Relaxed structures from a DFT study of TiF4 adsorbed on bare monoclinic ZrO2(-111)

They can include metastable forms and reference structures, such as a clean host or a free molecule. Learned potentials proposed many of the starting structures, and made any amorphous part.

A slab (F4O72TiZr36), relaxed in r2SCAN+rVV10 with the first 36 atoms held:
113
Lattice="11.9703 0 0 -4.9808 11.1149 0 0 0 26" pbc="T T F"
O 8.003 3.232 5
O 2.352 6.937 5
O -3.298 10.642 5
O 10.682 0.442 5.446
O 5.032 4.147 5.446
O -0.619 7.852 5.446
O 4.436 0.532 5.537
O -1.214 4.237 5.537
O 5.106 7.942 5.537
O 8.232 0.659 5.926
Zr 9.528 2.347 5.899
O 2.582 4.364 5.926
Zr 3.877 6.052 5.899
O -3.069 8.069 5.926
Zr -1.773 9.757 5.899
O 1.8 2.027 6.142
O 8.12 5.732 6.142
O 2.47 9.437 6.142
Zr 3.832 2.599 6.155
Zr -1.819 6.304 6.155
Zr 4.501 10.009 6.155
Zr 6.307 0.128 6.431
Zr 0.589 0.353 6.428
Zr 0.657 3.833 6.431
Zr 6.909 4.058 6.428
Zr 6.976 7.538 6.431
Zr 1.258 7.763 6.428
O 5.876 2.143 6.948
O 0.226 5.848 6.948
O 6.546 9.553 6.948
O -0.562 2.257 7.149
O 5.758 5.962 7.149
O 0.108 9.667 7.149
O 8.593 3.098 7.498
O 2.943 6.803 7.498
O -2.708 10.508 7.498
O -1.869 6.658 8.138
O 4.437 10.367 8.134
O 3.769 2.942 8.15
O 6.683 0.2 8.523
O 1.055 3.927 8.514
O 7.362 7.615 8.504
O 0.239 0.303 8.731
O 6.561 4.011 8.735
O 0.922 7.722 8.737
Zr 6.201 9.473 9.041
Zr 5.53 2.083 9.088
Zr -0.097 5.765 9.051
O -1.406 4.189 9.18
O 4.919 7.881 9.198
O 4.258 0.459 9.276
Zr -0.27 2.306 9.274
Zr 6.044 5.993 9.291
Zr 0.388 9.7 9.312
Zr 8.612 3.603 9.512
Zr 2.967 7.306 9.503
Zr -2.699 11.005 9.49
O 9.754 1.727 9.603
O 4.087 5.44 9.597
O -1.576 9.125 9.568
Zr -2.849 7.525 9.746
Zr 8.451 0.148 9.751
Zr 2.829 3.828 9.803
O 1.78 1.884 10.072
O 8.099 5.591 10.068
O 2.455 9.305 10.105
O 7.31 1.979 10.286
O 1.653 5.703 10.311
O -4.024 9.363 10.284
O 4.574 2.957 10.703
O -1.057 6.672 10.673
O 5.229 10.343 10.655
O -0.222 2.905 11.261
O 6.062 6.506 11.316
O 0.385 10.04 11.392
O -2.432 10.973 11.602
O 8.91 3.65 11.661
O 3.24 7.375 11.658
O -3.187 7.441 11.849
O 8.113 0.051 11.855
O 2.48 3.805 11.894
Zr 1.38 1.865 12.325
Zr 2.176 9.223 12.332
Zr 7.743 2.064 12.413
Zr 7.748 5.519 12.364
Zr 2.047 5.796 12.401
Zr -3.668 9.421 12.36
O 0.229 0.153 12.592
O 6.542 3.824 12.589
Zr 5.196 10.72 12.63
Zr -1.124 7.005 12.653
O 5.715 1.392 12.811
Zr 4.518 3.295 12.802
O 0.926 7.649 12.823
Zr -0.758 10.92 12.81
Zr -1.178 3.583 12.88
O 0.123 5.285 12.868
Zr 5.139 7.231 12.937
O 6.432 8.934 12.926
O 9.74 1.643 13.069
O 3.246 1.705 13.132
O 3.909 5.417 13.305
O -2.328 5.465 13.342
O -1.754 9.066 13.252
O 3.988 9.153 13.355
O 0.342 2.696 13.773
O 6.669 6.338 13.802
O 1.311 10.38 13.963
F 7.63 1.776 14.536
F 5.127 2.667 14.828
F 4.191 0.187 14.925
Ti 6.005 0.82 14.861
F 6.4 0.579 16.561
